Relaxed point defects in CuLi11Na4Si8Sr8O32 (I-4)

Each is one defect in a periodic cell, named by the atoms that it adds and removes. Nearby atoms may have rearranged, and its site needn't be the most stable one. Unless it was free, the lattice is the bulk crystal's, which may come from another functional.

Si in place of one O atom (CuLi11Na4O31Si9Sr8, charge -2), loosely relaxed in r2SCAN:
64
Lattice="5.2631 5.2631 -6.7147 5.2631 5.2631 6.7147 5.2631 -5.2631 -6.7147" pbc="T T T"
O 8.718 1.043 -10.789
O 11.523 1.693 -9.224
Sr 7.948 0.156 -8.5
Si 10.507 2.61 -8.326
O 6.084 -1.402 -7.749
O 6.309 3.436 -7.639
O 11.385 3.682 -7.473
O 9.668 1.591 -7.365
Na 8.088 -2.32 -7.317
Li 10.531 5.195 -6.7
Na 7.971 2.672 -6.502
Cu 15.552 5.494 -6.418
O 14.012 4.334 -5.97
O 8.913 -0.859 -5.898
O 6.856 0.864 -5.899
O 9.184 4.295 -5.709
Sr 5.322 2.759 -5.078
Si 7.877 -0.01 -4.958
Sr 10.613 2.57 -4.954
Si 13.076 5.258 -4.972
Sr 5.054 -2.269 -4.785
Si 8.107 5.135 -4.788
O 3.565 0.962 -4.077
O 8.852 0.95 -4.041
O 12.274 4.234 -3.989
O 6.922 -0.883 -3.934
O 7.127 4.098 -3.909
Li 5.599 5.551 -3.746
O 8.986 6.068 -3.72
Li 7.724 7.678 -3.562
Li 8.001 2.537 -3.291
Li 10.601 5.132 -3.259
Li 5.256 0.192 -3.214
O 9.591 3.516 -2.859
O 11.481 6.894 -2.813
O 6.305 1.745 -2.745
O 11.523 1.685 -2.684
O 4.197 3.478 -2.596
O 4.183 -1.774 -2.519
Si 5.31 2.592 -1.761
Si 10.512 2.672 -1.805
Si 10.551 7.807 -1.81
Sr 2.552 -0.021 -1.68
Sr 7.903 -0.029 -1.721
Sr 7.949 5.132 -1.673
O 9.406 1.786 -0.979
O 4.521 1.451 -0.899
O 6.099 3.618 -0.763
O 9.697 6.834 -0.814
Na 7.891 7.828 -0.198
Li 10.572 5.315 -0.064
Li 5.262 5.223 0.027
Na 7.805 2.629 0.209
O 8.896 4.488 0.663
O 6.766 0.833 0.822
Si 1.583 1.235 0.803
O 6.857 6.15 0.758
Sr 5.025 2.466 1.666
Si 7.884 5.284 1.67
O 6.983 4.219 2.55
Li 5.231 5.187 3.331
Li 7.912 7.871 3.333
Li 7.75 2.651 3.378
O 4.289 3.522 4.025

Si in place of one O atom (CuLi11Na4O31Si9Sr8, charge -4), loosely relaxed in r2SCAN:
64
Lattice="5.2631 5.2631 -6.7147 5.2631 5.2631 6.7147 5.2631 -5.2631 -6.7147" pbc="T T T"
O 8.696 1.151 -10.708
Li 10.508 0.319 -10.32
Li 7.999 -2.403 -10.138
O 11.521 1.697 -9.267
Sr 7.606 0.439 -8.322
Si 10.586 2.658 -8.323
O 7.005 2.9 -8.135
O 5.962 -1.47 -7.483
O 9.69 1.671 -7.385
O 11.531 3.626 -7.411
Na 7.866 -2.481 -7.177
Li 10.48 0.018 -6.725
Li 10.601 5.21 -6.746
Na 8.023 2.673 -6.275
O 8.81 -0.835 -6.022
O 6.774 0.883 -5.817
O 9.222 4.41 -5.761
O 13.874 3.991 -5.331
Si 7.881 0.009 -4.978
Sr 10.757 2.741 -4.947
Si 7.987 5.108 -4.881
Sr 5.127 -2.276 -4.834
Sr 5.366 2.78 -4.848
Si 13.045 5.257 -4.751
O 3.598 1.003 -4.072
O 8.896 1.001 -4.145
O 6.977 -0.91 -3.958
O 7.27 3.945 -3.9
O 8.75 6.163 -3.883
O 12.133 4.475 -3.646
Li 7.82 7.761 -3.474
Li 10.421 5.357 -3.329
Li 5.309 0.126 -3.212
O 11.267 6.989 -3.174
Li 12.869 7.965 -3.249
Li 8.159 2.481 -3.096
O 9.69 3.674 -2.882
O 6.293 1.691 -2.6
O 11.583 1.829 -2.648
O 4.312 3.568 -2.554
O 4.441 -1.578 -2.547
Si 10.571 7.964 -1.918
Si 10.487 2.749 -1.796
Sr 2.604 -0.062 -1.746
Sr 8.005 -0.102 -1.703
Si 5.308 2.618 -1.667
Sr 7.945 5.132 -1.734
O 9.222 1.906 -1.203
O 9.811 6.663 -1.106
O 4.441 1.532 -0.803
O 6.135 3.607 -0.66
Cu 10.501 9.77 -0.444
Na 8.168 7.829 -0.174
Li 10.462 5.341 0.004
Na 7.846 2.567 0.293
Si 1.088 0.768 0.701
O 8.863 4.486 0.71
O 6.894 6.218 0.734
O 6.87 0.71 0.812
Sr 5.02 2.503 1.58
Si 7.882 5.348 1.686
O 6.961 4.347 2.592
Li 5.233 5.203 3.353
O 4.199 3.495 3.677

Si in place of one O atom (CuLi11Na4O31Si9Sr8, charge +1, atomic moments summing to 0.5 μB), loosely relaxed in r2SCAN:
64
Lattice="5.2631 5.2631 -6.7147 5.2631 5.2631 6.7147 5.2631 -5.2631 -6.7147" pbc="T T T"
O 8.729 1.03 -10.745
Li 7.848 2.586 -9.975
Li 10.271 0.207 -9.871
O 11.539 1.713 -9.325
Si 10.513 2.618 -8.398
Sr 7.829 -0.037 -8.32
O 9.631 1.542 -7.536
O 6.148 3.612 -7.546
O 11.383 3.651 -7.498
O 6.026 -1.695 -7.422
Li 10.476 -0.017 -6.721
Na 7.942 2.66 -6.636
O 8.861 -0.917 -5.94
O 6.836 0.859 -5.93
O 9.276 4.293 -5.87
O 13.995 4.315 -5.917
Si 6.413 5.722 -5.383
Sr 5.222 2.679 -5.059
Si 7.871 -0.01 -4.998
Sr 10.66 2.559 -4.959
Sr 5.04 -2.351 -4.861
Si 8.449 5.261 -4.927
Si 13.078 5.269 -4.941
O 7.12 4.409 -4.227
O 3.552 0.997 -4.098
O 8.827 0.97 -4.083
O 6.936 -0.959 -4.019
O 12.225 4.278 -3.943
O 9.167 6.208 -3.861
Li 10.45 0 -3.281
Li 5.249 0.174 -3.32
Li 7.978 2.53 -3.336
Li 2.671 2.669 -3.344
Li 10.684 5.239 -3.252
O 11.549 1.725 -2.662
O 6.266 1.79 -2.723
O 4.282 3.617 -2.687
O 9.537 3.568 -2.713
O 4.24 -1.712 -2.605
O 11.559 6.948 -2.629
Sr 7.786 -0.067 -1.769
Sr 2.605 -0.026 -1.788
Si 10.488 2.612 -1.767
Si 5.249 2.664 -1.754
Sr 7.896 5.237 -1.656
Si 10.513 7.842 -1.75
O 9.486 1.538 -1.032
O 4.374 1.573 -0.885
O 6.094 3.655 -0.766
O 9.662 6.838 -0.782
Cu 10.304 -0.046 -0.162
Li 5.356 0.001 -0.06
Na 7.861 7.835 -0.102
Na 2.578 2.543 0.028
Na 7.864 2.574 -0.022
Li 10.489 5.275 -0.005
O 8.841 4.435 0.687
O 6.795 0.871 0.831
O 6.812 6.106 0.76
Sr 5.323 2.696 1.705
Si 7.86 5.277 1.69
O 7 4.272 2.673
Li 2.608 2.597 3.313
O 4.254 3.518 4.043

Si in place of one O atom (CuLi11Na4O31Si9Sr8, charge +3, atomic moments summing to 0.6 μB), loosely relaxed in r2SCAN:
64
Lattice="5.2631 5.2631 -6.7147 5.2631 5.2631 6.7147 5.2631 -5.2631 -6.7147" pbc="T T T"
O 8.772 1.044 -10.758
Li 10.445 0.073 -10.061
Li 7.888 2.627 -10.046
O 11.573 1.654 -9.387
Sr 7.995 0.006 -8.388
Si 10.584 2.57 -8.423
O 9.742 1.525 -7.495
O 11.428 3.599 -7.484
O 6.281 3.754 -7.147
Na 7.646 -2.68 -6.994
Li 5.284 0.08 -6.72
Na 8.007 2.491 -6.623
O 8.796 -0.989 -6.068
Si 6.531 5.136 -6.109
O 14.052 4.512 -5.992
O 9.207 4.283 -5.852
O 6.806 0.798 -5.822
Sr 10.708 2.46 -5.183
Si 7.912 -0.094 -5.015
Sr 5.178 2.554 -4.948
Si 13.062 5.327 -4.95
Sr 5.24 -2.484 -4.797
O 6.986 4.478 -4.553
Si 8.672 4.73 -4.428
O 8.925 0.873 -4.16
O 3.493 1.026 -4.057
O 7.078 -1.08 -3.982
O 12.221 4.299 -3.996
O 9.026 6.166 -3.813
Li 5.379 0.06 -3.426
Li 13.135 2.713 -3.357
Li 10.501 0.026 -3.31
Li 7.973 7.811 -3.259
Li 7.982 2.187 -3.183
O 9.276 3.649 -3.242
Li 10.862 5.473 -3.059
O 11.416 1.816 -2.764
O 6.226 1.694 -2.726
O 4.306 3.575 -2.737
O 4.336 -1.747 -2.647
O 11.718 7.136 -2.355
Si 10.342 2.82 -2.075
Sr 2.783 -0.01 -1.939
Si 5.252 2.632 -1.76
Sr 7.792 -0.117 -1.717
Sr 7.92 5.299 -1.454
Si 10.621 7.998 -1.526
O 9.196 1.948 -1.305
O 11.067 3.993 -1.252
O 4.346 1.608 -0.851
O 6.125 3.654 -0.83
O 9.733 6.991 -0.617
Li 5.301 0.02 -0.014
Cu 9.941 0.739 0.032
Li 5.24 5.169 -0.033
Na 7.929 7.927 0.075
Na 7.793 2.683 0.191
O 6.93 6.036 0.677
O 9.016 4.412 0.823
O 6.734 0.926 0.88
Sr 5.176 2.676 1.682
Si 7.917 5.24 1.705
O 6.994 4.244 2.628
O 4.423 3.66 4.235

Si in place of one O atom (CuLi11Na4O31Si9Sr8, charge -1, atomic moments summing to 0.5 μB), loosely relaxed in r2SCAN:
64
Lattice="5.2631 5.2631 -6.7147 5.2631 5.2631 6.7147 5.2631 -5.2631 -6.7147" pbc="T T T"
Cu 10.414 0.119 -13.23
O 8.738 1.042 -10.79
O 11.497 1.706 -9.342
Sr 7.934 0.142 -8.489
Si 10.512 2.612 -8.387
O 6.062 -1.432 -7.691
O 6.186 3.575 -7.607
O 11.395 3.664 -7.515
O 9.669 1.587 -7.436
Na 8.063 -2.302 -7.285
Li 10.534 5.187 -6.708
Na 7.944 2.695 -6.617
O 14.066 4.358 -5.953
O 8.919 -0.845 -5.905
O 6.87 0.888 -5.918
O 9.174 4.265 -5.719
Si 7.881 0.006 -4.97
Sr 10.611 2.543 -4.953
Sr 5.323 2.716 -5.048
Si 13.094 5.264 -4.977
Sr 5.075 -2.316 -4.852
Si 8.159 5.087 -4.738
O 3.555 0.974 -4.087
O 6.921 -0.894 -3.973
O 8.842 0.958 -4.03
O 12.273 4.246 -3.997
O 7.12 4.121 -3.87
O 9.012 6.062 -3.71
Li 5.445 5.429 -3.624
Li 2.663 2.631 -3.387
Li 5.266 0.153 -3.252
Li 7.985 2.53 -3.278
Li 10.62 5.144 -3.228
O 9.574 3.519 -2.83
O 6.282 1.719 -2.715
O 11.551 1.707 -2.662
O 11.51 6.942 -2.738
O 4.193 -1.749 -2.574
O 4.229 3.509 -2.617
Sr 2.573 -0.021 -1.761
Si 10.508 2.668 -1.799
Si 10.517 7.842 -1.787
Sr 7.883 -0.032 -1.725
Si 5.292 2.591 -1.746
Sr 7.924 5.173 -1.641
O 9.462 1.714 -0.972
O 4.455 1.476 -0.882
O 9.685 6.856 -0.787
O 6.093 3.605 -0.747
Li 10.561 5.326 -0.051
Na 7.892 7.856 -0.111
Li 5.248 5.222 0.015
Na 7.826 2.605 0.143
O 8.887 4.463 0.685
O 6.849 6.134 0.742
O 6.779 0.828 0.811
Si 1.627 1.187 0.833
Sr 5.071 2.498 1.669
Si 7.872 5.28 1.672
O 6.972 4.243 2.586
Li 2.54 2.527 3.224
Li 7.783 2.645 3.347
Li 5.207 5.19 3.358
O 4.241 3.504 4.008

Si in place of one Na atom (CuLi11Na3O32Si9Sr8, charge +3), loosely relaxed in r2SCAN:
64
Lattice="5.2631 5.2631 -6.7147 5.2631 5.2631 6.7147 5.2631 -5.2631 -6.7147" pbc="T T T"
O 8.783 1.019 -10.807
O 11.528 1.685 -9.377
Sr 7.967 0.143 -8.534
Si 10.538 2.599 -8.421
O 6.664 -1.998 -7.541
O 6.186 3.593 -7.452
O 11.397 3.644 -7.5
O 9.687 1.581 -7.444
Li 10.651 5.141 -6.673
Na 7.948 2.636 -6.552
O 6.838 0.747 -6.02
O 8.983 4.575 -6.039
O 8.574 -1.294 -5.905
O 14.124 4.357 -5.936
Sr 5.241 2.686 -5.059
Si 7.747 -0.073 -4.967
Sr 10.598 2.619 -5.044
Si 13.128 5.266 -5.009
Sr 5.173 -2.627 -4.905
Si 8.114 5.376 -4.939
O 8.83 0.898 -4.227
O 7.029 4.39 -4.219
O 3.598 0.984 -4.036
O 12.216 4.296 -4.031
O 6.869 -0.946 -3.923
O 9.013 6.18 -3.861
Li 5.319 5.315 -3.452
Li 2.654 -2.625 -3.364
Li 2.661 2.645 -3.396
Li 5.223 0.009 -3.324
Li 7.907 2.652 -3.349
Li 10.603 5.231 -3.268
Li 7.911 7.878 -3.336
O 11.491 1.593 -2.801
O 4.346 3.71 -2.814
O 11.571 6.998 -2.656
O 4.263 -1.762 -2.646
O 6.161 1.731 -2.485
O 9.676 3.563 -2.457
Sr 2.628 -0.113 -1.812
Si 5.192 2.824 -1.757
Sr 7.864 -0.037 -1.676
Si 10.666 2.489 -1.743
Sr 7.927 5.284 -1.658
Si 10.541 7.873 -1.727
O 3.926 2.036 -0.846
O 9.677 6.86 -0.789
O 6.011 3.714 -0.689
O 9.81 1.643 -0.641
Na 7.894 2.652 -0.066
Na 7.9 7.87 -0.055
Si 2.681 2.669 0.021
Li 5.393 5.363 -0.019
Li 10.444 5.381 0.056
O 6.846 0.865 0.735
O 8.979 4.404 0.762
O 6.912 6.128 0.788
O 2.104 1.449 0.939
Si 7.945 5.263 1.717
Sr 5.399 2.591 1.82
O 7.032 4.245 2.643
Li 5.263 5.219 3.309
O 4.305 3.556 4.051
Cu 5.244 5.178 6.398

Si in place of one Na atom (CuLi11Na3O32Si9Sr8, charge +2, atomic moments summing to 0.5 μB), loosely relaxed in r2SCAN:
64
Lattice="5.2631 5.2631 -6.7147 5.2631 5.2631 6.7147 5.2631 -5.2631 -6.7147" pbc="T T T"
O 8.743 1.018 -10.814
O 11.513 1.668 -9.371
Sr 7.976 0.148 -8.556
Si 10.527 2.599 -8.43
O 6.645 -2.009 -7.514
O 6.183 3.583 -7.549
O 11.388 3.642 -7.51
O 9.667 1.6 -7.439
Si 7.973 -2.498 -6.67
Li 10.622 5.168 -6.744
Na 7.925 2.691 -6.558
Cu 5.438 5.252 -6.619
O 8.937 4.653 -6.085
O 8.618 -1.114 -6.027
O 6.803 0.82 -6
O 14.087 4.355 -5.977
Sr 5.254 2.72 -5.091
Si 7.748 -0.014 -4.991
Sr 10.578 2.655 -5.039
Si 13.11 5.25 -5.019
Sr 5.175 -2.657 -4.931
Si 8.054 5.374 -4.923
O 8.827 0.939 -4.221
O 3.591 0.97 -4.055
O 7.142 4.273 -4.084
O 6.895 -0.938 -3.974
O 12.234 4.26 -4.028
O 9.035 6.057 -3.801
Li 5.356 5.296 -3.54
Li 2.669 2.617 -3.399
Li 7.876 7.823 -3.436
Li 5.243 0.011 -3.323
Li 7.951 2.609 -3.319
Li 10.612 5.184 -3.249
O 11.499 1.568 -2.795
O 4.372 3.701 -2.846
O 4.254 -1.769 -2.66
O 11.543 6.952 -2.692
O 9.73 3.559 -2.473
O 6.137 1.668 -2.442
Sr 2.597 -0.113 -1.789
Si 5.194 2.813 -1.768
Si 10.53 7.858 -1.763
Sr 7.951 -0.076 -1.655
Si 10.661 2.458 -1.735
Sr 7.941 5.244 -1.681
O 3.901 2.079 -0.856
O 9.66 6.864 -0.805
O 9.738 1.609 -0.711
O 6.011 3.709 -0.703
Na 7.879 7.842 -0.067
Na 7.863 2.627 -0.036
Li 5.36 5.352 -0.012
Li 10.426 5.402 0.064
O 6.805 0.84 0.746
O 8.955 4.402 0.738
O 6.874 6.128 0.808
O 2.314 1.744 1.22
Si 7.927 5.251 1.706
Sr 5.327 2.522 1.825
O 7.013 4.218 2.616
Li 7.889 2.637 3.341
Li 5.28 5.204 3.281
O 4.293 3.524 3.991

Si in place of one Li atom (CuLi10Na4O32Si9Sr8, charge +3), loosely relaxed in r2SCAN:
64
Lattice="5.2631 5.2631 -6.7147 5.2631 5.2631 6.7147 5.2631 -5.2631 -6.7147" pbc="T T T"
O 8.781 0.996 -10.754
Li 10.524 0 -10.185
Li 7.896 2.619 -10.023
O 11.573 1.721 -9.462
Sr 7.755 -0.054 -8.559
Si 10.638 2.583 -8.467
O 6.133 -1.602 -7.464
O 9.884 1.279 -7.534
O 6.175 3.613 -7.525
O 11.416 3.511 -7.399
Na 8.044 2.628 -6.965
Li 5.264 0.002 -6.7
Na 7.901 -2.481 -6.471
O 7.021 0.895 -6.04
O 8.921 4.397 -5.974
O 9.251 -0.641 -5.902
O 14.138 4.354 -5.913
Sr 5.178 -2.689 -5.112
Sr 5.349 2.694 -5.115
Si 7.946 0.116 -4.971
Si 7.917 5.251 -5.001
Si 13.136 5.281 -5.003
Sr 10.467 2.774 -4.879
O 7.067 -1.038 -4.237
O 3.459 1.043 -4.231
O 12.192 4.303 -4.061
O 8.861 6.228 -4.058
O 8.809 1.047 -3.973
O 7.009 4.273 -4.037
Li 5.26 0.004 -3.363
Li 13.142 2.633 -3.414
Li 10.526 5.264 -3.362
Li 7.892 2.649 -3.309
O 11.519 1.747 -2.685
O 4.217 3.55 -2.75
O 9.563 3.599 -2.664
O 11.487 6.933 -2.664
O 4.222 -1.801 -2.489
O 6.3 1.805 -2.495
Si 5.148 2.684 -1.755
Sr 8.036 5.325 -1.843
Si 10.541 2.655 -1.722
Si 10.51 7.876 -1.721
Sr 7.954 -0.082 -1.61
Sr 2.572 0.089 -1.609
O 9.612 1.657 -0.81
O 5.907 3.987 -0.824
O 4.372 1.758 -0.685
O 9.657 6.87 -0.746
Na 7.746 2.64 -0.248
Li 5.263 0.002 -0.025
Cu 10.527 0.005 -0.004
Si 5.265 5.264 -0.005
Na 7.888 7.75 0.244
O 6.868 0.872 0.738
O 8.773 4.375 0.677
O 1.653 0.916 0.805
O 6.542 5.909 0.811
Si 7.845 5.152 1.745
Sr 5.321 2.492 1.834
O 6.98 4.219 2.739
Li 2.647 2.637 3.3
Li 5.263 5.264 3.462
O 4.269 3.52 4.029

Si in place of one Li atom (CuLi10Na4O32Si9Sr8, charge +2, atomic moments summing to 0.5 μB), loosely relaxed in r2SCAN:
64
Lattice="5.2631 5.2631 -6.7147 5.2631 5.2631 6.7147 5.2631 -5.2631 -6.7147" pbc="T T T"
O 8.803 0.985 -10.745
Li 10.526 0.003 -10.13
Li 7.885 2.606 -10.058
O 11.546 1.711 -9.418
O 9.411 3.373 -9.122
Sr 7.812 -0.024 -8.514
Si 10.613 2.553 -8.393
O 6.137 -1.587 -7.526
O 6.17 3.601 -7.536
O 9.933 1.302 -7.382
O 11.412 3.583 -7.431
Na 8.023 2.61 -6.894
Na 7.867 -2.574 -6.639
O 8.915 -0.711 -6.097
O 6.856 0.937 -5.986
O 8.932 4.382 -5.931
O 14.135 4.38 -5.924
Sr 5.214 -2.712 -5.083
Sr 5.314 2.719 -5.084
Si 7.838 0.084 -5.021
Si 7.915 5.249 -4.984
Si 13.138 5.283 -4.987
Sr 10.511 2.736 -4.905
O 6.962 -1.002 -4.162
O 3.563 1.01 -4.161
O 8.756 1.019 -4.054
O 6.986 4.284 -4.028
O 12.218 4.291 -4.041
O 8.836 6.24 -4.037
Li 7.881 -2.618 -3.394
Li 5.264 0.006 -3.384
Li 10.525 0.002 -3.4
Li 10.526 5.264 -3.353
Li 7.903 2.661 -3.343
O 11.514 1.73 -2.707
O 4.241 3.557 -2.702
O 9.55 3.583 -2.701
O 11.5 6.948 -2.7
O 6.373 1.89 -2.413
Si 10.536 2.658 -1.754
Sr 7.979 5.294 -1.798
Si 10.514 7.873 -1.752
Sr 2.575 0.032 -1.664
Sr 7.952 -0.027 -1.663
Si 5.175 2.713 -1.68
O 9.616 1.669 -0.822
O 9.652 6.855 -0.808
O 4.377 1.683 -0.718
O 5.859 3.962 -0.669
Na 7.769 2.661 -0.173
Li 5.263 0.002 -0.014
Cu 10.527 0.005 -0.04
Li 10.528 5.266 -0.007
Na 7.922 7.841 0.079
Si 5.263 5.263 0.286
O 6.875 5.977 0.617
O 8.938 4.335 0.731
O 1.655 0.892 0.795
O 6.858 0.888 0.781
Si 7.952 5.185 1.695
Sr 5.277 2.531 1.81
O 7.036 4.248 2.66
Li 7.907 7.888 3.321
O 4.273 3.536 4.008

Si in place of one Sr atom (CuLi11Na4O32Si9Sr7, charge +2), loosely relaxed in r2SCAN:
64
Lattice="5.2631 5.2631 -6.7147 5.2631 5.2631 6.7147 5.2631 -5.2631 -6.7147" pbc="T T T"
Li 9.906 -0.436 -10.792
O 8.746 1.008 -10.748
Li 13.159 2.697 -9.945
O 11.536 1.522 -9.208
Sr 7.88 0.109 -8.402
Si 10.499 2.626 -8.342
O 6.128 -1.536 -7.594
O 6.23 3.62 -7.474
O 11.435 3.669 -7.53
O 9.671 1.641 -7.378
Na 8.058 -2.443 -6.976
Li 10.58 0.132 -6.632
Na 7.949 2.646 -6.543
O 6.963 0.777 -5.919
O 9.093 -0.888 -5.849
O 14.127 4.269 -5.704
O 8.987 4.484 -5.727
Sr 5.204 2.351 -5.151
Sr 5.242 -2.656 -5.077
Si 7.979 -0.073 -4.955
Si 13.048 5.305 -4.976
Sr 10.581 2.625 -4.92
Si 7.904 5.343 -4.943
O 6.618 4.523 -4.135
O 7.029 -1.057 -4.011
O 8.861 0.928 -3.983
O 12.069 4.395 -4.016
O 3.567 0.957 -3.9
Li 2.671 -2.633 -3.358
Li 5.305 -0.133 -3.426
Li 13.124 2.676 -3.428
O 8.4 5.833 -3.37
Li 8.001 2.468 -3.345
Li 10.389 5.104 -2.91
O 6.316 1.809 -2.806
O 4.338 -1.801 -2.681
O 4.19 3.566 -2.72
Si 6.947 5.308 -2.66
O 11.507 6.959 -2.669
O 11.566 1.694 -2.638
O 9.451 3.381 -2.638
Si 5.363 2.783 -1.932
Sr 2.677 0.021 -1.725
Sr 7.916 0.02 -1.673
Si 10.557 2.605 -1.718
Si 10.552 7.845 -1.681
O 6.451 4.212 -1.552
O 9.743 1.612 -0.663
O 4.813 1.973 -0.657
O 9.783 6.84 -0.681
Na 7.961 2.956 -0.354
Li 10.407 5.162 -0.072
Na 7.882 7.691 -0.139
Li 5.393 0.099 0.017
O 6.963 0.954 0.675
O 1.996 1.253 0.94
O 8.983 4.374 0.976
O 6.837 6.105 0.98
Sr 5.362 2.622 1.822
Si 7.911 5.236 1.844
O 6.996 4.237 2.797
Li 5.303 5.264 3.359
O 4.255 3.474 4.114
Cu 5.255 5.184 6.423

Si in place of one Sr atom (CuLi11Na4O32Si9Sr7, charge +1, atomic moments summing to 0.6 μB), loosely relaxed in r2SCAN:
64
Lattice="5.2631 5.2631 -6.7147 5.2631 5.2631 6.7147 5.2631 -5.2631 -6.7147" pbc="T T T"
O 8.768 1.006 -10.783
Li 10.134 -0.213 -10.498
Li 7.95 2.627 -10.048
O 11.592 1.451 -9.189
Sr 7.825 0.02 -8.407
Si 10.532 2.573 -8.369
O 6.102 -1.588 -7.507
O 9.649 1.579 -7.457
O 11.418 3.615 -7.496
O 6.271 3.654 -7.495
Na 7.942 -2.557 -6.722
Li 10.527 0.096 -6.626
Na 7.941 2.593 -6.618
O 9.048 -0.885 -5.864
O 6.924 0.782 -5.889
O 8.921 4.413 -5.853
O 14.108 4.291 -5.837
Sr 5.228 -2.646 -5.103
Sr 5.225 2.455 -5.134
Si 13.084 5.291 -5.004
Si 7.982 5.393 -4.976
Si 7.961 -0.059 -4.943
Sr 10.556 2.653 -4.946
O 7.042 -1.085 -4.017
O 8.845 0.954 -3.987
O 12.122 4.364 -4.048
O 8.874 6.363 -4.043
O 3.584 0.968 -3.945
O 6.991 4.542 -3.836
Li 5.303 -0.128 -3.44
Li 13.115 2.65 -3.439
Li 7.999 2.538 -3.321
Li 8.026 7.915 -3.297
Li 10.326 5.284 -3.122
O 4.188 3.541 -2.808
O 4.401 -1.83 -2.722
O 6.309 1.799 -2.747
O 9.503 3.506 -2.694
O 11.552 6.978 -2.651
O 11.552 1.73 -2.645
Si 7.078 5.204 -2.273
Si 5.264 2.72 -1.91
Sr 2.665 0.034 -1.684
Sr 7.932 -0.017 -1.656
Si 10.524 2.641 -1.74
Si 10.598 7.895 -1.678
O 6.211 4.089 -1.334
O 9.639 1.639 -0.776
O 4.592 1.836 -0.734
O 9.818 6.898 -0.67
Na 7.877 2.882 -0.285
Na 7.88 7.642 -0.168
Li 10.332 5.18 -0.105
Li 5.333 0.057 0.023
Cu 10.498 10.474 -0.036
O 6.926 0.94 0.686
O 1.673 0.93 0.803
O 8.929 4.359 0.948
O 6.805 6.094 0.982
Sr 5.364 2.633 1.822
Si 7.896 5.239 1.847
O 7.01 4.258 2.834
Li 5.301 5.276 3.404
O 4.314 3.549 4.129

Si in place of one Cu atom (Li11Na4O32Si9Sr8, charge +3), loosely relaxed in r2SCAN:
64
Lattice="5.2631 5.2631 -6.7147 5.2631 5.2631 6.7147 5.2631 -5.2631 -6.7147" pbc="T T T"
O 8.811 1.042 -10.692
Li 7.889 2.646 -10.026
O 11.528 1.734 -9.399
Si 10.547 2.622 -8.416
Sr 7.951 -0.08 -8.325
O 9.672 1.586 -7.5
O 11.402 3.645 -7.456
O 5.912 3.981 -7.527
O 6.158 -1.751 -7.393
Na 7.79 2.631 -6.982
Li 10.53 5.264 -6.705
Na 13.159 2.736 -6.452
O 6.884 0.873 -5.98
O 8.781 4.373 -6.04
O 8.945 -0.854 -5.933
O 14.513 4.614 -5.907
Sr 10.448 2.578 -5.108
Si 7.906 0.019 -5.018
Si 7.849 5.152 -4.976
Si 13.21 5.375 -4.976
Sr 5.196 -2.493 -4.875
Sr 5.337 2.489 -4.872
O 12.326 4.225 -4.238
O 8.731 6.302 -4.235
O 6.955 -0.971 -4.085
O 3.576 0.969 -4.082
O 8.793 0.999 -4.034
O 6.986 4.218 -3.979
Li 7.882 -2.64 -3.408
Li 5.265 -0.002 -3.36
Li 10.529 5.262 -3.361
Li 7.905 2.616 -3.31
Li 5.265 5.263 -3.271
O 11.571 1.719 -2.742
O 4.265 3.529 -2.687
O 4.296 -1.689 -2.635
O 6.234 1.689 -2.636
O 9.488 3.464 -2.479
O 11.568 7.06 -2.485
Sr 7.755 -0.07 -1.847
Sr 2.774 0.073 -1.843
Si 5.246 2.641 -1.703
Si 10.641 2.582 -1.743
Si 10.417 7.941 -1.745
Sr 7.843 5.342 -1.611
O 9.878 1.28 -0.813
O 6.12 3.679 -0.787
O 4.393 1.619 -0.739
O 9.638 7.013 -0.678
Na 8.004 2.635 -0.268
Si 0.003 0.001 -0.003
Li 5.266 5.265 -0.003
Li 10.528 5.264 -0.014
Na 2.635 2.525 0.265
O 7.018 0.893 0.673
O 8.911 4.392 0.737
O 1.283 0.649 0.809
O 6.849 6.119 0.784
Sr 5.345 2.687 1.606
Si 7.888 5.245 1.699
O 7.001 4.263 2.682
Li 5.265 5.263 3.266
Li 7.91 7.904 3.306
O 4.221 3.544 3.975

Si in place of one Cu atom (Li11Na4O32Si9Sr8, charge +2, atomic moments summing to 0.5 μB), loosely relaxed in r2SCAN:
64
Lattice="5.2631 5.2631 -6.7147 5.2631 5.2631 6.7147 5.2631 -5.2631 -6.7147" pbc="T T T"
O 8.755 1.016 -10.771
O 11.522 1.717 -9.422
Sr 7.946 -0.024 -8.376
Si 10.544 2.626 -8.447
O 9.677 1.599 -7.513
O 11.413 3.657 -7.516
O 6.156 -1.68 -7.427
O 5.865 3.955 -7.375
Na 7.801 2.645 -6.928
Na 13.13 2.652 -6.586
Si 5.265 5.261 -6.429
O 14.178 4.544 -6.092
O 8.941 4.327 -5.993
O 8.946 -0.825 -5.947
O 6.872 0.887 -5.938
Sr 10.476 2.555 -5.084
Si 7.908 0.021 -5.005
Si 7.959 5.18 -5.027
Si 13.099 5.348 -5.026
Sr 5.235 -2.53 -4.901
Sr 5.296 2.529 -4.901
O 12.217 4.265 -4.167
O 8.839 6.264 -4.167
O 6.985 -0.988 -4.07
O 3.547 0.987 -4.067
O 7.041 4.246 -4.058
O 8.814 0.986 -4.025
Li 13.146 2.652 -3.387
Li 5.265 5.263 -3.412
Li 10.53 5.267 -3.401
Li 2.638 -2.602 -3.341
Li 5.266 -0.002 -3.347
Li 7.892 2.601 -3.34
O 4.286 -1.702 -2.671
O 6.242 1.701 -2.671
O 11.542 1.713 -2.701
O 4.271 3.546 -2.707
O 9.404 3.37 -2.389
O 11.649 7.152 -2.395
Sr 2.711 0.044 -1.797
Sr 7.821 -0.043 -1.797
Si 5.249 2.637 -1.731
Si 10.613 2.552 -1.669
Sr 7.849 5.288 -1.663
Si 10.442 7.972 -1.67
O 4.381 1.607 -0.798
O 6.117 3.665 -0.799
O 9.931 1.305 -0.659
O 9.638 6.941 -0.713
Na 7.995 2.617 -0.213
Li 5.266 0.001 -0.014
Li 5.266 5.265 -0.034
Li 10.529 5.263 -0.011
Na 2.664 2.611 0.132
O 1.615 0.716 0.621
O 6.855 0.939 0.722
O 8.923 4.377 0.779
O 6.849 6.091 0.77
Sr 5.317 2.711 1.63
Si 7.887 5.243 1.712
O 6.979 4.278 2.692
Li 2.647 2.612 3.328
Li 5.265 5.263 3.317
O 4.251 3.551 4.015
